Relaxed structures from a DFT study of Cl substituting for Mo at the metastable form of the coincidence interface of tetragonal MoSi2(110) with O-terminated α-quartz SiO2(0001)

They can include metastable forms and reference structures, such as a clean host or a free molecule. Learned potentials proposed many of the starting structures, and made any amorphous part.

A periodic cell (Mo47O84Si129), relaxed in r2SCAN with the first 48 atoms held:
260
Lattice="13.5521 0 0 6.7438 11.755 0 -0.3492 -0.0214 22.9423" pbc="T T T"
Si 16.511 5.204 0.283
Si 14.201 8.97 0.311
Si 11.928 5.315 0.405
Si 16.348 10.415 0.366
Si 7.39 2.471 0.475
Si 7.372 5.053 0.524
Si 7.349 10.39 0.49
Si 11.913 10.464 0.505
Si 9.685 6.475 0.552
Si 2.932 2.704 0.697
Mo 14.153 3.912 0.733
Mo 16.514 7.814 0.707
Mo 9.684 11.626 0.666
Mo 9.665 3.846 0.772
Si 14.214 6.468 0.814
Mo 7.365 7.794 0.77
Mo 11.899 7.837 0.845
Mo 18.674 11.575 0.752
Mo 14.141 11.664 0.805
Si 5.2 1.276 0.875
Si 9.543 1.252 0.949
Mo 5.162 3.832 0.851
Si 5.188 6.374 0.884
Si 9.77 9.127 0.893
Si 18.676 9.068 0.992
Si 13.552 1.611 1.136
Si 11.629 4.915 20.429
Si 16.412 6.561 20.674
Si 6.897 3.696 20.789
Si 12.889 10.057 20.752
Si 10.749 0.169 20.889
Si 2.037 1.526 20.91
O 11.441 3.391 20.943
Si 7.869 8.209 20.998
O 2.691 5.187 21.535
O 13.506 8.804 21.571
O 2.252 0.127 21.681
O 7.321 2.45 21.734
O 11.479 5.898 21.707
O 16.265 7.817 21.652
O 6.627 4.956 21.784
O 17.121 10.687 21.896
O 12.354 11.065 21.929
O 11.217 1.247 22.045
O 7.086 9.258 22.014
O 1.825 2.641 22.101
O 8.364 7.029 22.054
Si 11.406 2.902 22.54
Mo 1.794 1.879 2.917
Si 8.569 3.2 2.941
Si 10.8 4.497 2.886
Si 15.303 4.524 2.926
Si 15.346 7.141 2.947
Si 13.054 8.449 2.944
Si 8.545 11.031 2.919
Si 13.063 11.015 2.931
Si 17.541 11.029 2.917
Si 8.526 0.547 3.038
Si 4.022 0.557 2.974
Mo 6.283 1.885 3.044
Mo 10.828 1.867 3.02
Si 4.042 3.223 2.995
Si 13.042 3.302 2.957
Si 6.296 4.475 2.958
Mo 4.029 5.826 3.044
Mo 8.55 5.821 2.971
Mo 13.067 5.836 2.993
Si 6.305 7.109 3.005
Si 10.815 7.126 2.972
Si 8.508 8.404 2.963
Si 17.526 8.415 3.047
Mo 6.289 9.723 3.045
Mo 15.319 9.724 3.045
Si 13.064 0.467 3.098
Mo 10.781 9.74 3.05
Si 5.182 1.242 5.218
Si 0.663 1.255 5.244
Si 9.71 1.256 5.235
Si 2.885 2.541 5.222
Si 11.933 2.554 5.248
Mo 14.196 3.843 5.228
Mo 9.687 3.853 5.244
Si 7.438 5.16 5.222
Si 11.935 5.164 5.239
Si 9.656 6.446 5.21
Si 5.142 6.454 5.236
Si 14.169 6.463 5.214
Si 9.672 9.077 5.227
Si 14.194 9.088 5.225
Si 16.422 10.376 5.241
Mo 9.643 11.704 5.242
Si 7.429 2.548 5.256
Mo 5.16 3.851 5.26
Si 2.893 5.162 5.254
Mo 7.412 7.761 5.263
Mo 11.929 7.766 5.253
Mo 16.436 7.772 5.283
Si 5.157 9.076 5.252
Si 7.407 10.363 5.265
Si 11.922 10.374 5.257
Mo 14.177 11.688 5.273
Mo 18.694 11.686 5.273
Si 4.023 0.578 7.459
Si 8.562 0.611 7.491
Si 13.042 0.592 7.516
Mo 1.762 1.899 7.493
Mo 6.304 1.894 7.51
Mo 10.803 1.913 7.498
Si 4.042 3.213 7.49
Si 8.58 3.21 7.544
Si 6.286 4.5 7.51
Si 15.319 4.496 7.542
Mo 4.021 5.821 7.5
Mo 8.553 5.798 7.518
Mo 13.064 5.799 7.514
Si 6.29 7.108 7.524
Si 10.81 7.112 7.469
Si 15.31 7.134 7.49
Si 8.533 8.406 7.513
Si 13.08 8.437 7.52
Si 17.576 8.424 7.519
Mo 6.272 9.705 7.492
Mo 10.783 9.721 7.49
Si 8.513 11.027 7.512
Si 13.038 11.039 7.522
Si 17.573 11.053 7.523
Si 13.055 3.196 7.56
Si 10.812 4.481 7.572
Mo 15.281 9.733 7.566
Mo 5.141 3.851 9.638
Si 0.594 1.257 9.715
Si 5.097 1.263 9.674
Si 2.921 2.463 9.683
Si 9.702 6.454 9.719
Si 14.218 6.487 9.707
Mo 7.442 7.717 9.733
Mo 12.002 7.794 9.714
Mo 16.414 7.848 9.733
Si 16.399 10.485 9.714
Mo 9.577 11.661 9.685
Mo 14.098 11.713 9.74
Mo 18.694 11.736 9.682
Si 9.783 1.298 9.773
Si 7.362 2.586 9.783
Mo 14.291 3.829 9.822
Mo 9.722 3.869 9.827
Si 7.456 5.117 9.763
Si 12.039 5.078 9.803
Si 2.969 5.225 9.782
Si 5.123 6.446 9.768
Si 9.701 9.042 9.764
Si 5.197 9.126 9.792
Si 7.339 10.323 9.762
Si 11.839 10.391 9.758
Mo 14.181 9.149 10.414
Mo 11.968 2.46 10.811
Si 6.679 0.553 11.948
Si 15.514 3.884 11.928
Si 8.867 11.318 11.929
O 9.885 3.718 11.97
Si 7.507 6.777 11.961
Si 16.638 8.679 11.957
Si 12.285 7.583 12.053
O 3.4 3.17 12.392
O 5.315 1.249 12.54
O 12.446 1.947 12.629
O 15.459 9.614 12.686
O 7.503 11.735 12.732
O 8.546 5.863 12.826
O 9.512 10.154 12.849
O 6.122 6.729 12.87
O 13.51 6.906 12.879
O 17.929 8.824 12.945
O 15.196 4.835 13.207
O 11.231 8.067 13.184
O 7.564 0.227 13.279
Si 9.277 4.45 13.262
Si 4.4 2.319 13.37
Si 13.305 0.952 13.575
Si 5.387 7.849 13.78
Si 14.261 5.939 13.935
Si 10.348 9.238 13.862
Si 15.099 10.7 13.882
O 5.446 3.294 14.116
O 8.125 3.573 14.068
O 10.481 4.818 14.299
O 3.42 1.502 14.369
O 6.566 8.755 14.419
O 12.283 0.055 14.464
O 14.305 1.772 14.568
O 11.386 10.221 14.61
O 16.44 11.211 14.585
O 13.126 5.189 14.784
O 15.284 6.866 14.785
O 9.264 8.494 14.784
O 4.442 7.112 14.855
O 14.067 9.964 14.875
Si 6.802 3.462 15.011
Si 2.158 1.735 15.377
Si 11.635 5.018 15.407
Si 17.755 11.624 15.442
Si 7.802 8.605 15.462
Si 12.639 10.132 15.633
Si 16.622 6.969 15.702
O 6.602 4.82 15.862
O 6.888 2.191 16.026
O 2.33 3.175 16.063
O 10.715 1.249 16.234
O 11.31 6.369 16.243
O 7.587 7.255 16.281
O 11.725 3.714 16.358
O 7.8 9.907 16.389
O 2.204 0.54 16.461
O 3.239 5.619 16.548
O 12.433 8.815 16.517
O 18.032 10.42 16.493
O 12.632 11.503 16.466
O 16.447 8.281 16.627
Si 7.166 5.865 16.954
Si 6.463 1.095 17.148
Si 11.17 2.461 17.21
Si 2.572 4.301 17.187
Si 11.865 7.497 17.257
Si 8.4 11.051 17.339
Si 17.251 9.398 17.488
O 8.507 5.231 17.59
O 14.686 4.713 17.797
O 7.81 0.678 17.956
O 9.88 2.983 18.04
O 5.996 6.205 18.016
O 5.279 1.66 18.103
O 13.136 6.908 18.052
O 12.347 1.916 18.189
O 10.623 7.98 18.184
O 9.61 10.455 18.239
O 7.155 11.537 18.229
O 3.606 3.734 18.274
O 16.152 10.258 18.323
O 4.81 8.631 18.391
Si 9.249 4.327 18.695
Si 14.064 5.824 18.803
Si 15.229 11.409 19.011
Si 13.135 0.841 19.109
Si 4.436 2.63 19.102
Si 5.451 7.298 19.086
Si 10.244 9.247 19.122
O 10.469 5.196 19.328
O 15.286 6.596 19.503
O 8.129 3.947 19.784
O 13.112 5.034 19.826
O 11.615 9.709 19.824
O 14.03 10.734 19.842
O 9.462 0.52 19.988
O 3.349 1.818 19.991
O 5.516 3.391 20.019
O 4.327 6.581 19.973
O 6.758 7.716 19.955
O 18.79 11.721 19.951
O 0.661 1.591 20.051
O 9.141 8.803 20.226

A slab (ClMo46O84Si129, net moment 3.6 μB), relaxed in r2SCAN with the first 48 atoms held:
260
Lattice="13.5521 0 0 6.7438 11.755 0 0 0 35.91" pbc="T T F"
Si 11.629 4.915 14.984
Si 16.412 6.561 15.229
Si 6.897 3.696 15.343
Si 12.889 10.057 15.307
Si 10.749 0.169 15.443
Si 2.037 1.526 15.464
O 11.441 3.391 15.498
Si 7.869 8.209 15.552
O 16.243 5.187 16.089
O 13.506 8.804 16.125
O 2.252 0.127 16.235
O 16.265 7.817 16.206
O 7.321 2.45 16.288
O 6.627 4.956 16.338
O 11.479 5.898 16.261
O 17.121 10.687 16.451
O 12.354 11.065 16.483
O 11.217 1.247 16.599
O 8.364 7.029 16.608
O 7.086 9.258 16.568
O 1.825 2.641 16.655
Si 11.406 2.902 17.094
Si 16.162 5.183 17.779
Si 13.852 8.949 17.808
Si 11.579 5.293 17.901
Si 15.999 10.393 17.863
Si 7.041 2.45 17.971
Si 7.023 5.032 18.02
Si 9.335 6.453 18.048
Si 6.999 10.368 17.986
Si 11.564 10.442 18.001
Si 2.583 2.683 18.193
Mo 13.804 3.891 18.23
Mo 16.165 7.792 18.203
Mo 9.335 11.605 18.162
Mo 18.325 11.553 18.248
Mo 4.813 3.811 18.348
Mo 9.316 3.824 18.268
Si 13.864 6.447 18.31
Mo 7.016 7.773 18.266
Mo 11.55 7.816 18.341
Mo 13.792 11.643 18.301
Si 9.194 1.23 18.445
Si 4.851 1.255 18.372
Si 4.839 6.353 18.38
Si 9.421 9.106 18.389
Si 18.327 9.046 18.489
Si 13.203 1.589 18.633
O 3.88 2.502 6.499
O 10.235 9.238 6.722
O 4.843 1.266 6.786
O 8.737 5.087 6.785
O 5.329 7.555 6.794
O 12.909 1.068 6.859
O 15.032 11.205 6.995
O 15.058 5.228 7.104
O 7.734 10.998 7.83
Si 4.482 2.303 7.989
O 8.231 6.042 7.985
O 17.542 9.391 7.969
Si 13.52 0.512 8.24
Si 9.96 9.833 8.201
O 15.642 4.261 8.253
Si 9.052 4.679 8.318
Si 5.044 8.122 8.279
O 9.097 11.273 8.27
O 16.186 9.049 8.382
Si 15.354 10.522 8.404
O 5.634 3.256 8.568
Si 14.589 5.441 8.642
O 10.538 4.72 8.89
O 6.377 8.696 8.984
O 9.104 8.717 9.007
O 11.325 10.266 8.961
O 12.276 0.007 9.146
O 14.401 1.548 9.118
O 8.248 3.498 9.055
O 13.101 5.117 9.102
O 3.6 1.775 9.21
O 14.002 10.098 9.203
O 4.311 7.108 9.307
O 16.295 11.525 9.267
O 15.155 6.666 9.515
Si 6.761 3.431 9.705
Si 11.732 4.973 9.938
Si 7.73 8.614 9.85
Si 2.19 1.686 9.992
Si 12.584 10.152 9.962
Si 17.696 11.65 10.051
Si 16.591 6.887 10.26
O 6.505 4.809 10.509
O 7.721 7.205 10.643
O 6.719 2.171 10.707
O 2.064 3.098 10.773
O 11.42 6.327 10.764
O 12.417 8.805 10.839
O 10.794 1.247 10.926
O 11.86 3.712 10.942
O 7.769 9.834 10.924
O 3.32 5.496 11.049
O 17.89 10.364 11.032
O 12.563 11.432 10.962
O 2.284 0.477 11.073
O 16.437 8.122 11.303
Si 7.166 5.937 11.452
Si 6.374 0.979 11.725
Si 11.921 7.546 11.7
Si 11.227 2.505 11.812
Si 2.562 4.262 11.754
Si 8.366 10.994 11.862
Si 17.18 9.344 12.059
O 8.472 5.296 12.172
O 14.733 4.817 12.389
O 7.761 0.605 12.496
O 6.014 6.388 12.494
O 9.907 3.071 12.574
O 13.176 7.023 12.581
O 10.683 8.015 12.656
O 7.104 11.535 12.725
O 5.235 1.49 12.768
O 3.617 3.658 12.814
O 9.529 10.407 12.839
O 12.353 1.99 12.864
O 16.08 10.187 12.911
O 18.323 8.71 13.034
Si 9.235 4.379 13.247
Si 14.056 5.915 13.349
Si 5.429 7.357 13.639
Si 15.216 11.385 13.56
Si 13.136 0.827 13.658
Si 4.444 2.579 13.665
Si 10.251 9.216 13.651
O 10.439 5.234 13.931
O 15.244 6.667 14.124
O 13.086 5.095 14.348
O 8.138 3.957 14.356
O 11.607 9.699 14.394
O 9.471 0.506 14.526
O 4.319 6.571 14.508
O 14.038 10.761 14.459
O 18.806 11.71 14.536
O 14.227 1.552 14.612
O 3.371 1.828 14.618
O 5.531 3.379 14.558
O 6.722 7.722 14.56
O 9.173 8.722 14.78
Mo 1.443 1.854 20.418
Si 8.216 3.174 20.428
Si 12.687 3.277 20.447
Si 10.449 4.474 20.375
Si 14.951 4.5 20.42
Si 14.997 7.121 20.445
Si 12.704 8.432 20.443
Si 8.194 11.01 20.421
Si 12.713 10.993 20.438
Si 17.19 11.008 20.42
Si 3.674 0.535 20.474
Si 8.175 0.524 20.541
Mo 10.475 1.844 20.521
Mo 5.932 1.859 20.541
Si 3.692 3.2 20.488
Si 5.947 4.451 20.454
Mo 3.679 5.805 20.532
Mo 8.199 5.801 20.47
Mo 12.714 5.818 20.486
Si 5.957 7.091 20.499
Si 10.465 7.108 20.468
Si 8.159 8.387 20.463
Si 17.177 8.398 20.548
Mo 5.94 9.704 20.544
Mo 14.968 9.703 20.545
Si 12.713 0.451 20.597
Mo 10.431 9.72 20.556
Si 4.826 1.213 22.722
Si 9.354 1.223 22.728
Si 13.862 1.236 22.744
Si 2.539 2.521 22.71
Si 7.067 2.514 22.748
Mo 4.81 3.823 22.746
Mo 9.334 3.824 22.731
Mo 13.843 3.821 22.71
Si 7.082 5.139 22.71
Si 11.588 5.145 22.705
Si 16.101 5.137 22.732
Si 4.801 6.435 22.715
Si 9.306 6.433 22.7
Si 13.827 6.454 22.703
Si 9.322 9.059 22.737
Si 13.839 9.067 22.734
Si 11.582 2.525 22.772
Mo 7.059 7.745 22.766
Mo 16.099 7.741 22.776
Mo 11.581 7.751 22.758
Si 18.359 9.055 22.753
Si 7.057 10.345 22.769
Si 11.581 10.362 22.781
Si 16.07 10.352 22.764
Mo 9.289 11.685 22.753
Mo 13.82 11.673 22.785
Mo 18.343 11.669 22.771
Si 3.662 0.533 24.985
Si 12.705 0.555 25.017
Mo 1.421 1.891 24.986
Mo 5.925 1.874 25.01
Si 3.686 3.164 25.019
Si 8.215 3.192 24.975
Si 5.917 4.458 24.986
Si 10.433 4.488 24.961
Si 14.948 4.488 24.96
Mo 3.695 5.775 24.956
Mo 8.188 5.779 24.985
Mo 12.726 5.782 24.965
Si 5.949 7.081 25.03
Si 10.474 7.12 24.982
Si 15.003 7.156 25.003
Si 8.187 8.374 25.034
Si 17.228 8.393 25.046
Mo 5.929 9.69 25.007
Mo 10.425 9.713 24.992
Mo 14.996 9.731 24.988
Si 8.167 11.002 25.029
Si 17.235 11.021 25.008
Si 8.193 0.573 25.056
Mo 10.477 1.897 25.057
Si 12.693 3.189 25.121
Si 12.714 8.432 25.09
Si 12.726 10.993 25.118
Si 13.769 1.453 27.144
Si 11.57 5.106 27.139
Si 16.167 5.184 27.054
Si 13.799 6.696 27.066
Si 4.718 1.098 27.202
Si 7.125 2.53 27.158
Mo 9.348 3.856 27.191
Si 6.995 5.057 27.2
Si 9.411 6.465 27.182
Mo 7.086 7.63 27.236
Mo 11.562 7.708 27.211
Si 16.086 10.429 27.173
Mo 9.2 11.624 27.199
Mo 18.359 11.7 27.205
Mo 7.042 0.034 27.284
Si 2.518 2.374 27.276
Mo 4.787 3.74 27.271
Mo 13.875 3.979 27.258
Si 4.776 6.43 27.253
Mo 16.111 7.716 27.279
Si 18.379 9.031 27.288
Si 9.357 9.056 27.275
Si 7.037 10.129 27.271
Si 11.5 10.302 27.325
Si 9.386 1.245 27.384
Mo 11.564 2.553 27.741
Si 0.323 0.005 28.929
Si 8.187 5.798 29.038
Si 15.052 5.959 29.042
Si 5.928 1.888 29.056
Si 2.704 3.883 29.055
Si 12.654 5.9 29.128
Cl 15.278 9.492 29.055

A slab (Mo47O84Si129, net moment 4.1 μB), relaxed in r2SCAN with the first 48 atoms held:
260
Lattice="13.5521 0 0 6.7438 11.755 0 0 0 35.91" pbc="T T F"
Si 11.629 4.915 14.984
Si 16.412 6.561 15.229
Si 6.897 3.696 15.343
Si 12.889 10.057 15.307
Si 10.749 0.169 15.443
Si 2.037 1.526 15.464
O 11.441 3.391 15.498
Si 7.869 8.209 15.552
O 16.243 5.187 16.089
O 13.506 8.804 16.125
O 2.252 0.127 16.235
O 16.265 7.817 16.206
O 7.321 2.45 16.288
O 6.627 4.956 16.338
O 11.479 5.898 16.261
O 17.121 10.687 16.451
O 12.354 11.065 16.483
O 11.217 1.247 16.599
O 8.364 7.029 16.608
O 7.086 9.258 16.568
O 1.825 2.641 16.655
Si 11.406 2.902 17.094
Si 16.162 5.183 17.779
Si 13.852 8.949 17.808
Si 11.579 5.293 17.901
Si 15.999 10.393 17.863
Si 7.041 2.45 17.971
Si 7.023 5.032 18.02
Si 9.335 6.453 18.048
Si 6.999 10.368 17.986
Si 11.564 10.442 18.001
Si 2.583 2.683 18.193
Mo 13.804 3.891 18.23
Mo 16.165 7.792 18.203
Mo 9.335 11.605 18.162
Mo 18.325 11.553 18.248
Mo 4.813 3.811 18.348
Mo 9.316 3.824 18.268
Si 13.864 6.447 18.31
Mo 7.016 7.773 18.266
Mo 11.55 7.816 18.341
Mo 13.792 11.643 18.301
Si 9.194 1.23 18.445
Si 4.851 1.255 18.372
Si 4.839 6.353 18.38
Si 9.421 9.106 18.389
Si 18.327 9.046 18.489
Si 13.203 1.589 18.633
O 3.887 2.495 6.5
O 10.235 9.238 6.721
O 4.849 1.259 6.79
O 8.73 5.077 6.779
O 5.326 7.55 6.797
O 12.907 1.062 6.86
O 15.03 11.202 6.992
O 15.056 5.229 7.102
O 7.736 10.997 7.831
Si 4.488 2.299 7.99
O 8.223 6.039 7.974
O 17.544 9.39 7.969
Si 13.521 0.511 8.241
O 15.645 4.262 8.249
Si 9.961 9.831 8.201
Si 9.051 4.683 8.314
Si 5.045 8.121 8.28
O 9.099 11.272 8.271
O 16.187 9.049 8.383
Si 15.355 10.523 8.402
O 5.64 3.253 8.568
Si 14.591 5.44 8.641
O 10.538 4.736 8.882
O 6.378 8.697 8.981
O 9.105 8.715 9.006
O 11.327 10.262 8.96
O 14.405 1.55 9.114
O 8.254 3.502 9.062
O 13.104 5.113 9.104
O 12.28 0.009 9.154
O 3.604 1.774 9.212
O 14.005 10.101 9.204
O 4.313 7.11 9.312
O 16.299 11.527 9.261
O 15.156 6.665 9.514
Si 6.764 3.431 9.707
Si 7.731 8.614 9.849
Si 11.731 4.974 9.936
Si 2.192 1.687 9.99
Si 12.585 10.153 9.962
Si 17.696 11.649 10.052
Si 16.59 6.887 10.261
O 6.504 4.807 10.512
O 7.721 7.203 10.638
O 6.724 2.171 10.707
O 2.067 3.1 10.77
O 11.423 6.327 10.765
O 12.421 8.806 10.841
O 10.79 1.243 10.931
O 11.851 3.709 10.934
O 7.771 9.833 10.923
O 17.887 10.361 11.03
O 12.561 11.434 10.96
O 2.282 0.478 11.073
O 3.319 5.497 11.051
O 16.433 8.121 11.306
Si 7.166 5.937 11.452
Si 6.375 0.979 11.725
Si 11.923 7.546 11.701
Si 11.224 2.504 11.811
Si 2.562 4.262 11.755
Si 8.366 10.994 11.861
Si 17.179 9.343 12.06
O 8.472 5.299 12.174
O 14.732 4.815 12.39
O 7.761 0.603 12.496
O 6.014 6.39 12.493
O 9.906 3.071 12.576
O 13.177 7.024 12.582
O 10.684 8.016 12.655
O 7.103 11.534 12.724
O 5.236 1.491 12.768
O 3.616 3.658 12.814
O 9.529 10.408 12.839
O 12.355 1.992 12.862
O 16.081 10.187 12.914
O 18.322 8.71 13.034
Si 9.235 4.38 13.248
Si 14.056 5.914 13.349
Si 5.429 7.358 13.64
Si 15.216 11.385 13.561
Si 13.136 0.828 13.656
Si 4.445 2.579 13.666
Si 10.251 9.217 13.65
O 10.44 5.234 13.93
O 15.245 6.666 14.123
O 13.087 5.095 14.349
O 8.138 3.958 14.356
O 11.606 9.699 14.394
O 9.471 0.506 14.527
O 4.319 6.571 14.508
O 14.038 10.761 14.459
O 18.805 11.712 14.534
O 14.227 1.552 14.61
O 3.372 1.827 14.619
O 5.531 3.379 14.558
O 6.721 7.722 14.56
O 9.173 8.721 14.779
Mo 1.442 1.855 20.422
Si 8.215 3.173 20.43
Si 12.686 3.276 20.448
Si 10.446 4.473 20.376
Si 14.95 4.499 20.419
Si 14.996 7.122 20.439
Si 12.705 8.433 20.44
Si 8.194 11.012 20.423
Si 12.713 10.994 20.434
Si 17.191 11.011 20.419
Si 3.674 0.537 20.477
Si 8.174 0.527 20.54
Mo 10.474 1.845 20.524
Mo 5.931 1.858 20.548
Si 3.693 3.199 20.49
Si 5.947 4.45 20.455
Mo 3.679 5.807 20.531
Mo 8.198 5.8 20.47
Mo 12.713 5.816 20.484
Si 5.957 7.092 20.497
Si 10.463 7.107 20.464
Si 8.159 8.388 20.462
Si 17.178 8.399 20.543
Mo 5.942 9.706 20.544
Mo 14.968 9.705 20.544
Si 12.711 0.453 20.603
Mo 10.43 9.721 20.556
Si 4.826 1.217 22.735
Si 9.356 1.223 22.734
Si 2.539 2.52 22.713
Mo 4.811 3.824 22.75
Mo 9.332 3.821 22.739
Mo 13.842 3.821 22.713
Si 7.082 5.136 22.714
Si 11.582 5.141 22.703
Si 16.1 5.135 22.727
Si 4.803 6.435 22.712
Si 9.303 6.43 22.697
Si 13.822 6.451 22.69
Mo 11.579 7.751 22.747
Si 9.32 9.061 22.738
Si 13.842 9.07 22.738
Si 18.362 9.06 22.748
Si 16.073 10.357 22.739
Si 13.861 1.236 22.751
Si 7.07 2.516 22.76
Si 11.582 2.524 22.774
Mo 7.06 7.746 22.764
Mo 16.097 7.753 22.766
Si 7.059 10.347 22.772
Si 11.574 10.362 22.767
Mo 9.289 11.686 22.761
Mo 13.827 11.668 22.791
Mo 18.34 11.666 22.781
Mo 3.691 5.783 24.942
Si 15.007 7.127 24.948
Si 3.665 0.546 25.01
Si 8.206 0.576 25.045
Si 12.7 0.551 25.024
Mo 1.422 1.888 24.994
Mo 5.927 1.875 25.027
Si 3.688 3.168 25.023
Si 8.207 3.182 25.014
Si 5.916 4.462 24.994
Si 10.431 4.479 24.976
Si 14.951 4.478 24.964
Mo 8.191 5.784 24.992
Mo 12.713 5.788 24.954
Si 5.949 7.083 25.022
Si 10.459 7.116 24.954
Si 8.181 8.377 25.031
Si 17.239 8.402 25.013
Mo 5.925 9.696 25.004
Mo 10.428 9.71 24.989
Si 8.171 11.006 25.041
Mo 10.476 1.887 25.053
Si 12.693 3.191 25.132
Si 12.705 8.432 25.058
Mo 14.948 9.707 25.061
Si 12.692 11.019 25.069
Si 17.21 11.013 25.066
Si 13.82 6.616 27.027
Si 13.776 1.456 27.147
Si 16.19 5.19 27.068
Mo 9.353 3.85 27.2
Si 7.005 5.049 27.206
Si 11.572 5.114 27.179
Si 4.795 6.421 27.245
Si 9.402 6.452 27.206
Mo 7.083 7.631 27.236
Mo 11.6 7.72 27.185
Mo 16.086 7.748 27.185
Mo 9.215 11.623 27.219
Mo 13.81 11.664 27.237
Mo 18.365 11.695 27.226
Si 4.738 1.103 27.281
Si 2.543 2.382 27.273
Si 7.082 2.546 27.265
Mo 4.765 3.789 27.25
Mo 13.888 3.987 27.269
Si 9.36 9.022 27.28
Si 18.375 9.015 27.293
Si 7.035 10.125 27.273
Si 9.382 1.234 27.362
Si 11.486 10.305 27.368
Si 16.115 10.352 27.386
Mo 13.852 9.159 27.586
Mo 11.555 2.548 27.738
Si 0.335 0.006 28.927
Si 15.076 6.057 29.049
Si 5.886 1.884 29.149
Si 2.666 3.9 29.065
Si 8.14 5.868 29.057
Si 12.674 5.997 29.161
